Relaxed structures: amorphous Ge16Te50S34

A learned potential made each cell by melting and quenching, and DFT then relaxed it at 0 K.

A cell of the glass, with its volume free (16 Ge, 34 S and 50 Te atoms), relaxed in r2SCAN+rVV10:
100
Lattice="14.9192 0 0 0 14.9192 0 0 0 14.9192" pbc="T T T"
Te 6.729 4.451 0.155
S 0.246 10.685 0.263
Ge 7.052 10.709 0.349
Te 4.581 2.705 0.364
Te 2.347 4.359 0.387
S 14.861 7.088 0.695
Te 1.693 14.459 0.712
Te 12.794 14.784 0.845
Te 10.048 0.303 0.894
Te 6.79 0.025 1.04
S 3.339 8.695 1.162
Te 13.814 2.321 1.54
S 8.93 10.478 1.556
Ge 8.061 8.383 1.731
S 5.488 11.442 1.741
Te 9.748 6.503 1.957
Ge 1.692 7.447 2.017
Te 13.676 5.745 2.4
S 2.68 5.483 2.517
Te 2.033 12.348 2.459
Te 1.227 1.317 2.89
Te 7.5 1.949 2.866
Te 3.816 14.404 3.425
S 6.791 8.364 3.589
Te 9.22 14.158 3.576
Ge 5.986 10.439 3.664
Te 11.073 12.023 3.732
Te 4.93 2.707 3.774
S 1.096 8.312 4.006
Te 13.628 7.882 4.156
Te 12.227 3.381 4.282
Te 14.262 14.226 4.496
S 4.027 10.468 4.774
S 7.091 11.821 5.071
S 4.051 6.562 5.263
Te 14.729 3.308 5.368
S 4.056 14.058 5.818
Ge 5.062 12.064 5.964
Te 12.339 12.681 6.039
Te 10.284 0.3 6.118
Te 8.794 2.652 6.218
S 7.619 5.857 6.192
S 10.042 8.932 6.248
Te 5.14 2.68 6.642
Te 10.853 4.443 6.585
Te 14.826 0.852 6.704
Te 1.404 12.095 6.705
S 2.821 3.297 6.794
Ge 5.663 6.795 6.762
Ge 3.03 5.535 6.978
Te 14.457 10.038 7.031
Ge 8.382 7.74 7.129
S 0.961 6.264 7.294
S 6.437 8.815 7.277
S 12.701 7.352 7.968
Ge 1.1 8.316 8.241
S 5.127 11.912 8.178
Ge 10.891 8.607 8.318
S 4.61 5.893 8.518
S 3.217 8.966 8.537
Ge 3.033 11.199 8.52
Te 11.993 1.649 8.616
S 9.264 7.35 9.15
S 11.461 10.515 9.316
Te 8.037 1.437 9.939
Te 11.551 14.141 9.877
Ge 13.337 7.057 10.144
Te 14.106 13.194 10.062
S 8.252 12.177 10.245
Te 1.606 1.459 10.305
Te 10.227 3.132 10.349
Te 13.777 4.504 10.3
S 0.355 8.146 10.337
S 2.463 12.086 10.503
Te 2.597 5.152 11.001
Ge 9.983 10.907 10.965
Te 4.048 2.328 11.164
S 5.391 9.914 11.168
Te 5.225 14.599 11.374
S 12.013 7.913 11.645
Ge 7.239 10.956 11.819
S 8.775 9.325 11.978
Ge 3.509 10.802 12.012
Te 6.621 4.981 12.388
Te 4.474 6.658 12.357
Te 7.33 0.931 12.635
Te 0.137 1.321 12.635
Te 0.267 4.948 12.614
S 2.25 9.063 12.646
S 11.003 12.129 12.563
Te 14.718 13.447 12.726
Te 10.5 2.221 13.08
Te 13.935 9.589 13.141
S 7.156 12.227 13.664
S 3.621 11.794 13.999
Te 11.941 4.352 14.16
Te 10.751 6.81 14.21
Te 11.609 10.478 14.221
Ge 2.288 10.084 14.675
S 6.787 8.541 14.783

A cell of the glass, with its volume free (16 Ge, 34 S and 50 Te atoms), relaxed in r2SCAN+rVV10:
100
Lattice="14.6618 0 0 0 14.6618 0 0 0 14.6618" pbc="T T T"
Ge 2.06 2.746 0.145
Te 4.635 2.158 0.215
S 12.905 4.802 0.188
Te 4.295 8.978 0.253
S 1.18 0.673 0.512
Te 5.405 4.8 0.463
S 11.564 1.61 0.865
Te 8.498 4.234 1.007
S 1.107 10.776 1.127
Te 7.921 0.524 1.179
Te 8.368 12.376 1.257
Te 12.499 12.654 1.593
Te 11.359 3.869 1.836
Te 7.68 8.439 1.936
Te 4.419 12.907 1.948
Ge 3.168 10.6 1.977
S 1.363 3.775 2.056
Te 11.857 7.181 2.492
Ge 12.143 0.365 2.616
S 4.684 5.34 2.737
Ge 14.612 11.772 2.777
Te 10.173 9.336 2.931
S 1.049 7.157 2.989
Ge 3.13 3.842 3.376
Te 8.289 5.666 3.461
S 13.769 1.463 3.676
S 1.33 13.223 3.749
S 3.868 1.762 3.763
S 10.325 0.314 3.976
Te 8.544 12.212 4.008
S 3.034 10.061 4.173
Ge 1.121 8.929 4.349
S 13.952 10.212 4.258
Te 6.311 10.614 4.362
S 9.531 3.977 4.818
Ge 0.915 6.054 4.929
Ge 14.624 14.484 4.926
S 13.653 4.939 5.06
S 7.083 0.939 5.177
Te 12.179 6.85 5.271
S 4.155 13.556 5.314
S 2.558 4.609 5.389
Ge 5.164 2.034 5.562
S 6.017 4.076 5.84
S 12.995 13.231 5.802
Ge 11.417 0.131 5.918
Ge 7.923 2.916 5.876
Te 7.718 7.767 5.983
S 1.142 7.825 6.306
S 1.12 0.995 6.398
Te 5.007 7.371 6.517
S 11.951 2.183 6.632
Te 5.434 11.887 6.651
Te 10.86 10.04 6.762
Ge 3.001 14.563 6.969
S 4.201 1.707 7.555
S 10.057 14.236 7.608
Te 0.997 11.162 7.757
Te 8.992 6.447 8.026
Ge 10.324 1.758 8.114
S 8.395 2.821 8.071
Te 12.653 5.783 8.428
Te 4.605 9.305 8.391
Te 12.878 10.541 8.571
Te 8.981 10.774 8.773
Te 2.95 12.948 9.001
Te 14.63 4.169 9.405
S 13.711 14.304 9.523
Te 6.009 14.13 9.553
Te 5.615 5.099 9.705
Te 8.359 8.306 9.968
S 11.037 2.341 10.131
Te 1.829 6.193 10.139
Te 0.859 9.682 10.241
Te 12.228 7.825 10.315
Ge 11.98 0.423 10.761
Te 4.503 7.976 10.925
Te 6.81 11.907 10.907
S 10.296 13.623 10.988
Te 7.208 3.65 11.449
Te 3.343 4.235 11.374
Te 3.199 10.444 11.496
Ge 0.081 14.48 11.485
S 2.067 0.821 11.64
Te 5.645 1.373 11.621
Te 10.384 6.087 11.735
Te 11.665 10.469 12.523
S 13.115 0.867 12.616
Te 12.137 4.128 12.693
Te 0.181 7.641 12.694
S 0.597 12.664 12.699
Te 8.906 9.975 13.051
S 1.252 4.012 13.239
Te 10.213 13.425 13.384
S 8.562 0.642 13.528
Ge 2.088 14.174 13.492
Te 4.464 13.19 13.897
Te 8.852 7.41 14.139
Te 2.375 7.041 14.33
Te 12.909 9.062 14.499

A cell of the glass, with its volume free (16 Ge, 34 S and 50 Te atoms), relaxed in r2SCAN+rVV10:
100
Lattice="14.7762 0 0 0 14.7762 0 0 0 14.7762" pbc="T T T"
S 3.664 5.03 0.082
S 4.736 12.382 0.091
S 10.918 10.054 0.242
S 0.12 8.469 0.662
Te 10.926 6.28 0.882
Ge 4.273 6.898 1.085
Ge 11.695 11.961 1.068
S 13.894 12.003 1.209
S 8.055 12.304 1.186
S 5.282 0.884 1.312
Ge 2.169 8.947 1.403
S 8.908 0.822 1.605
S 1.976 14.412 1.623
Te 13.735 2.873 1.666
S 7.205 3.858 1.712
S 6.448 6.832 1.671
Ge 7.004 8.993 1.708
Te 3.252 3.626 2.093
Ge 4.245 11.624 2.142
S 2.1 10.983 2.295
Ge 7.037 1.727 2.426
Te 13.59 9.035 2.649
S 2.906 7.362 2.812
Ge 3.808 0.17 2.855
Te 0.761 4.555 2.856
S 8.82 9.184 3.028
S 5.519 10.027 3.002
Ge 8.95 11.433 3.042
Te 13.093 0.558 3.087
Te 12.392 6.646 3.187
S 11.058 12.192 3.177
S 4.592 13.079 3.798
S 3.228 1.585 4.393
S 7.155 1.594 4.585
S 8.011 12.539 4.743
Te 6.053 4.024 4.838
Te 11.232 1.239 4.92
Te 0.484 13.323 5.165
Te 5.251 6.792 5.505
Te 8.662 4.686 5.628
Te 3.031 9.59 5.742
Te 0.959 7.737 6.022
Te 12.672 11.518 5.984
Te 2.637 5.436 6.137
Te 10.548 9.599 6.095
Te 13.631 4.975 6.195
Te 0.454 1.112 6.333
Te 7.898 7.243 6.337
Ge 8.658 11.316 6.533
Te 4.832 0.641 7.008
Te 2.314 11.984 7.019
Te 6.309 10.298 7.135
Te 12.707 0.953 7.374
Te 4.664 3.381 7.587
Te 8.924 0.111 7.66
Te 11.588 5.825 7.799
Te 0.722 3.984 8.17
S 9.527 12.646 8.162
Te 13.192 12.093 8.609
Te 12.768 8.168 8.711
Te 0.722 10.677 9.066
Te 6.641 0.581 9.177
Te 2.434 14.584 9.15
Te 6.681 8.593 9.318
Te 10.128 8.822 9.4
Te 2.176 7.429 9.746
Te 13.637 2.86 10.082
Te 3.137 3.085 10.07
Te 10.083 3.404 10.065
Te 7.537 4.375 10.142
Te 3.713 12.149 10.161
Te 4.089 5.662 10.627
S 0.481 14.264 10.633
Te 6.399 12.568 10.7
S 11.317 14.451 11.051
Te 5.568 9.99 11.487
Ge 10.077 1.415 11.804
Te 13.316 6.963 11.901
Te 10.078 7.509 11.929
Te 7.539 6.482 12.017
Te 0.94 8.406 12.009
Te 0.473 3.234 12.297
Ge 1.02 0.665 12.426
S 12.984 11.628 12.383
S 9.233 11.731 12.363
S 8.115 0.67 12.588
Ge 11.144 12.908 12.657
S 3.166 0.407 13.073
S 1.607 11.905 13.516
S 10.859 2.272 13.74
S 14.23 0.083 13.911
Ge 14.332 12.641 13.87
Te 12.919 5.23 14.064
S 7.399 9.315 14.306
Ge 8.785 1.811 14.412
Ge 8.945 10.908 14.432
S 7.219 3.408 14.483
Ge 2.822 13.515 14.534
S 3.747 8.699 14.601
S 11.109 13.789 14.691

A cell of the glass, with its volume free (16 Ge, 34 S and 50 Te atoms), relaxed in r2SCAN+rVV10:
100
Lattice="14.7708 0 0 0 14.7708 0 0 0 14.7708" pbc="T T T"
Te 5.282 5.532 0.676
Te 13.396 0.741 0.824
Te 3.247 7.39 0.755
Te 14.668 13.131 0.788
Te 6.874 0.16 0.935
Te 8.523 3.898 0.89
S 12.574 9.564 1.09
S 1.416 10.258 1.178
S 10.762 2.823 1.25
Ge 13.845 6.381 1.778
S 7.452 11.487 1.789
Te 3.197 1.849 2.164
S 14.555 4.29 2.198
Ge 14.398 9.643 2.38
S 3.804 12.251 2.368
Te 11.344 6.099 2.645
Te 7.61 8.016 2.575
S 10.165 14.227 2.651
Te 5.002 3.805 2.829
S 4.075 8.406 2.934
Ge 2.922 10.255 2.873
Ge 10.601 1.614 3.119
Ge 5.887 12.379 3.145
S 0.181 7.669 3.249
S 6.267 14.553 3.283
Ge 12.898 4.204 3.727
Ge 8.023 10.381 3.665
S 13.607 11.277 3.678
S 8.855 2.436 4.243
S 12.449 2.091 4.297
Te 8.196 5.923 4.264
S 1.251 13.928 4.448
S 10.016 11.069 4.483
Ge 10.141 13.305 4.701
Te 11.455 8.208 4.908
S 2.035 10.24 4.932
S 6.328 11.124 4.964
Ge 0.535 11.888 5.014
Te 1.74 2.669 5.121
S 12.27 13.746 5.183
S 13.815 4.959 5.638
S 8.575 14.008 6.138
Ge 1.254 0.399 6.33
Ge 9.017 1.444 6.25
Te 7.47 7.732 6.312
Ge 12.107 6.201 6.365
S 4.19 7.614 6.352
S 10.292 4.913 6.603
Te 1.908 6.865 6.697
Te 3.702 3.504 6.836
S 7.382 2.641 7.173
S 14.731 11.834 7.156
Ge 13.099 13.423 7.273
Te 4.791 0.973 7.384
Te 11.893 9.646 7.418
S 14.134 0.636 7.492
S 10.833 1.459 7.513
Te 3.855 11.453 7.855
S 2.657 14.765 8.022
S 7.358 6.394 8.242
Ge 10.968 3.566 8.264
Te 4.779 8.869 8.317
Te 12.99 7.289 8.527
Te 6.149 12.828 8.473
Te 13.448 4.057 9.014
Te 2.219 5.452 9.036
Te 9.49 9.689 9.029
Te 11.619 12.91 9.253
Ge 7.746 2.639 9.434
Te 9.291 7.094 9.695
S 9.593 3.827 10.019
S 6.04 3.827 10.212
Te 8.175 0.284 10.447
Te 13.579 10.87 10.842
Te 1.486 7.478 10.91
Te 3.581 10.876 11.039
Te 2.367 2.208 11.087
Te 5.466 12.915 11.315
Te 8.019 11.53 11.365
Te 14.128 13.579 11.378
Te 12.808 4.958 11.504
Te 5.073 2.367 12.049
Te 5.729 7.407 11.97
Te 3.226 6.16 12.595
S 11.476 8.493 12.657
S 0.089 9.883 12.816
Te 8.024 1.586 12.908
Te 11.237 12.688 12.881
Te 13.485 2.717 13.04
Te 1.372 13.541 13.267
Te 1.385 3.372 13.399
Te 9.197 5.228 13.411
S 9.085 11.594 13.514
Te 4.288 11.167 13.774
Ge 13.33 8.711 13.916
Te 6.322 9.241 13.888
Te 10.901 0.409 14.003
Te 9.838 7.813 14.32
S 14.304 6.726 14.391
Te 4.296 0.556 14.686

A cell of the glass, with its volume free (16 Ge, 34 S and 50 Te atoms), relaxed in r2SCAN+rVV10:
100
Lattice="14.82 0 0 0 14.82 0 0 0 14.82" pbc="T T T"
Ge 4.139 0.87 0.047
S 8.803 6.34 0.445
S 8.354 2.692 0.642
S 9.14 13.834 0.649
Te 14.093 11.323 0.714
Ge 9.892 1.101 0.989
Te 8.131 8.572 1.1
Te 12.472 4.786 1.327
Te 0.301 1.339 1.393
Ge 4.475 3.517 1.428
S 2.7 4.868 1.722
Te 6.944 13.759 1.654
Te 12.391 8.848 1.992
Te 5.607 10.723 1.984
Ge 10.227 5.83 2.088
S 4.456 1.425 2.192
Te 3.933 8.425 2.328
S 6.076 4.74 2.373
Ge 7.822 3.38 2.697
S 10.995 1.416 2.879
Te 3.725 12.594 2.908
Te 13.109 12.618 2.935
Te 10.864 10.919 3.097
S 0.725 14.539 3.207
Te 1.405 9.424 3.439
S 11.033 7.356 3.46
S 9.268 4.662 3.761
Ge 2.492 4.793 3.962
S 7.424 1.739 4.152
S 2.432 2.587 4.234
S 0.536 5.818 4.37
Ge 9.531 1.043 4.501
S 13.766 2.628 4.493
S 9.54 13.654 4.853
Te 7.787 8.04 4.957
Ge 14.682 0.673 5.064
Te 7.162 10.722 5.145
Te 4.456 5.885 5.232
Te 2.736 11.212 5.151
Te 13.87 8.951 5.341
S 12.938 14.211 5.669
Ge 14.563 4.281 5.785
Te 5.791 13.891 5.828
S 10.306 2.226 6.197
Te 11.45 10.092 6.263
Ge 2.493 2.289 6.424
S 1.405 0.346 6.661
S 12.841 5.306 6.772
Ge 11.78 0.78 7.012
Ge 9.049 13.562 7.07
S 4.503 2.316 7.237
S 7.363 0.182 7.341
S 1.239 3.879 7.405
Te 0.895 9.687 7.421
Te 3.23 6.352 7.694
Te 7.3 7.565 7.682
Te 8.541 11.075 7.652
Te 4.39 12.618 7.784
Te 4.755 8.646 7.884
S 13.416 1.884 8.006
Te 14.607 12.001 8.288
S 10.755 14.185 8.401
Ge 12.609 3.913 8.505
Te 12.325 8.562 8.633
S 10.454 3.967 9.046
Te 4.115 0.701 9.224
Te 6.01 4.032 10.241
S 13.848 4.624 10.221
Te 5.946 10.874 10.221
Te 10.541 7.5 10.486
Te 1.462 8.003 10.518
Te 13.189 10.974 10.461
S 0.796 1.325 10.679
Te 2.869 2.681 10.807
S 8.85 1.397 10.885
Ge 10.554 2.839 11.006
Te 7.055 6.458 11.039
S 12.216 1.366 11.108
Te 9.496 12.013 11.057
Te 3.331 11.245 11.172
Te 7.024 13.202 11.202
Ge 14.003 2.678 11.321
Te 3.581 13.901 11.726
Te 2.992 6.164 11.769
Te 14.146 13.266 11.938
Te 7.056 2.373 12.154
S 10.598 4.366 12.643
Te 14.484 8.831 12.67
Te 5.143 7.443 12.942
Te 10.984 8.69 12.899
Te 8.725 10.196 13.406
S 14.194 3.342 13.45
Te 12.27 12.455 13.751
S 4.484 3.022 14.072
Ge 12.011 3.363 14.065
S 11.458 1.191 14.25
Te 1.722 14.772 14.351
S 5.609 13.995 14.455
Te 0.628 7.2 14.684
Te 2.745 8.993 14.672

A cell of the glass, with its volume free (16 Ge, 34 S and 50 Te atoms), relaxed in r2SCAN+rVV10:
100
Lattice="14.7163 0 0 0 14.7163 0 0 0 14.7163" pbc="T T T"
Te 0.65 9.171 0.223
Te 12.605 8.829 0.257
Te 14.083 2.462 0.487
Te 5.11 2.863 0.641
Te 7.786 2.041 1.044
Te 0.534 6.365 1.031
Te 11.349 2.869 1.179
S 7.331 10.388 1.168
Te 3.063 5.107 1.491
Te 10.873 11.689 1.55
Te 2.125 0.188 1.628
S 9.53 7.856 1.675
Te 7.333 12.78 1.759
Te 3.728 11.766 1.863
Te 4.266 9.03 2.035
Te 4.54 1.03 2.69
Te 10.324 14.212 2.683
Te 8.09 4.189 2.798
Ge 8.351 9.351 2.889
Te 13.011 0.219 2.961
Te 13.509 11.777 3.029
Te 10.256 6.363 3.461
Te 13.56 8.983 3.499
Te 1.521 3.628 3.684
Te 2.411 8.394 3.937
S 9.759 10.606 4.036
S 6.946 12.72 4.044
S 6.93 8.356 4.25
Te 1.285 0.063 4.322
Te 4.397 12.63 4.392
Te 9.028 2.408 4.696
Te 1.205 12.079 4.768
Te 13.166 3.794 4.917
S 5.088 4.594 5.008
Te 11.213 8.541 5.253
Ge 3.008 4.189 5.694
S 3.794 9.07 5.796
Te 10.631 4.243 6.054
Ge 8.353 8.138 6.063
S 6.24 0.932 6.625
S 9.573 14.373 6.705
S 7.932 5.972 6.763
Te 12.842 6.673 6.843
Te 13.216 12.785 6.844
S 2.969 2.269 6.899
Ge 5.774 5.57 6.907
S 2.173 5.936 6.852
S 0.632 9.235 6.971
Ge 3.972 7.281 7.154
Te 12.987 2.195 7.265
S 7.061 9.399 7.545
Te 0.071 0.16 7.753
Ge 7.787 0.088 7.991
Ge 4.913 2.163 7.99
Ge 11.074 13.481 8.146
Te 13.247 9.058 8.177
S 2.586 11.908 8.159
Ge 2.062 9.761 8.591
S 5.663 4.147 8.652
S 6.886 12.922 8.776
S 10.369 11.507 8.952
S 9.971 8.024 9.111
S 3.765 8.399 9.091
Te 0.135 4.228 9.294
Ge 7.85 8.68 9.463
S 8.244 1.639 9.551
S 11.648 0.171 9.802
S 4.691 1.005 9.844
S 3.634 12.26 9.897
Ge 8.509 12.057 10.033
S 6.54 7.004 10.152
S 10.352 4.608 10.369
Te 2.353 1.779 10.532
S 0.97 9.832 10.553
Ge 9.705 0.56 10.828
Te 1.599 5.956 10.908
Ge 10.491 6.774 10.896
S 7.725 10.253 11.07
Te 14.089 2.502 11.345
Ge 2.095 11.573 11.391
S 12.548 7.294 11.459
S 8.925 13.399 11.795
Te 0.194 13.318 11.882
Te 3.456 4.17 11.979
Ge 7.201 6.423 12.202
Te 7.048 3.852 12.319
Te 12.109 9.606 12.344
Ge 9.671 3.815 12.38
S 10.31 1.673 12.651
S 9.198 7.322 12.662
Te 5.765 12.457 12.719
Te 2.905 0.091 12.831
Te 14.495 4.501 13.386
Te 3.623 10.817 13.373
S 5.256 14.633 13.644
Te 3.803 6.615 13.691
Te 11.974 12.627 13.788
S 6.085 7.428 13.871
Te 10.698 5.053 14.439
Te 14.619 12.43 14.621
